Relaxed crystal structures

Mn2CrO4 (C2/c), relaxed in r2SCAN+U:
{"group": "C2/c", "cell": {"a": 8.284, "b": 8.375, "c": 6.016, "beta": 132.58}, "sites": [["Mn", "4c", 0.25, 0.25, 0], ["Mn", "4e", 0, 0.3804, 0.25], ["Cr", "4a", 0, 0, 0], ["O", "8f", 0.0199, 0.2364, 0.0001], ["O", "8f", 0.2184, 0.0155, 0.9532]]}

La2MnCrO6 (P21/c), relaxed in r2SCAN+U:
{"group": "P2_1/n", "cell": {"a": 5.607, "b": 5.63, "c": 7.613, "beta": 89.33}, "sites": [["La", "4e", 0.9927, 0.0327, 0.2494], ["Mn", "2b", 0.5, 0, 0], ["Cr", "2c", 0, 0.5, 0], ["O", "4e", 0.0718, 0.4862, 0.2564], ["O", "4e", 0.7222, 0.2886, 0.0393], ["O", "4e", 0.2117, 0.2204, 0.9615]]}

MnCrO4 (I41md), relaxed in r2SCAN+U:
{"group": "I4_1md", "cell": {"a": 6.221, "c": 5.815}, "sites": [["Cr", "4a", 0, 0, 0], ["Mn", "4a", 0, 0, 0.5027], ["O", "8b", 0, 0.3017, 0.9998], ["O", "8b", 0, 0.3046, 0.5048]]}

Ca2MnCrO6 (P21/c), relaxed in r2SCAN+U:
{"group": "P2_1/n", "cell": {"a": 5.262, "b": 5.332, "c": 7.404, "beta": 90.02}, "sites": [["Ca", "4e", 0.9927, 0.0384, 0.2497], ["Mn", "2b", 0.5, 0, 0], ["Cr", "2c", 0, 0.5, 0], ["O", "4e", 0.0676, 0.4865, 0.2493], ["O", "4e", 0.7123, 0.2883, 0.0345], ["O", "4e", 0.2167, 0.2084, 0.9628]]}

NaMnCrO4 (Imma), relaxed in r2SCAN+U:
{"group": "Imma", "cell": {"a": 6.002, "b": 5.938, "c": 8.437}, "sites": [["Na", "4c", 0.25, 0.25, 0.25], ["Mn", "4b", 0, 0, 0.5], ["Cr", "4d", 0.25, 0.25, 0.75], ["O", "8h", 0, 0.5288, 0.2736], ["O", "8i", 0.2913, 0.25, 0.9873]]}

MnCrGeO6 (C2/m), relaxed in r2SCAN+U:
{"group": "C2/m", "cell": {"a": 8.489, "b": 6.22, "c": 6.89, "beta": 112.2}, "sites": [["Cr", "2a", 0, 0, 0], ["Cr", "2c", 0, 0, 0.5], ["Mn", "4i", 0.6684, 0, 0.1661], ["Ge", "4i", 0.3343, 0, 0.3311], ["O", "4i", 0.8988, 0, 0.1995], ["O", "4i", 0.2301, 0, 0.5365], ["O", "4i", 0.4359, 0, 0.1298], ["O", "4h", 0, 0.306, 0.5], ["O", "8j", 0.6707, 0.3042, 0.1711]]}
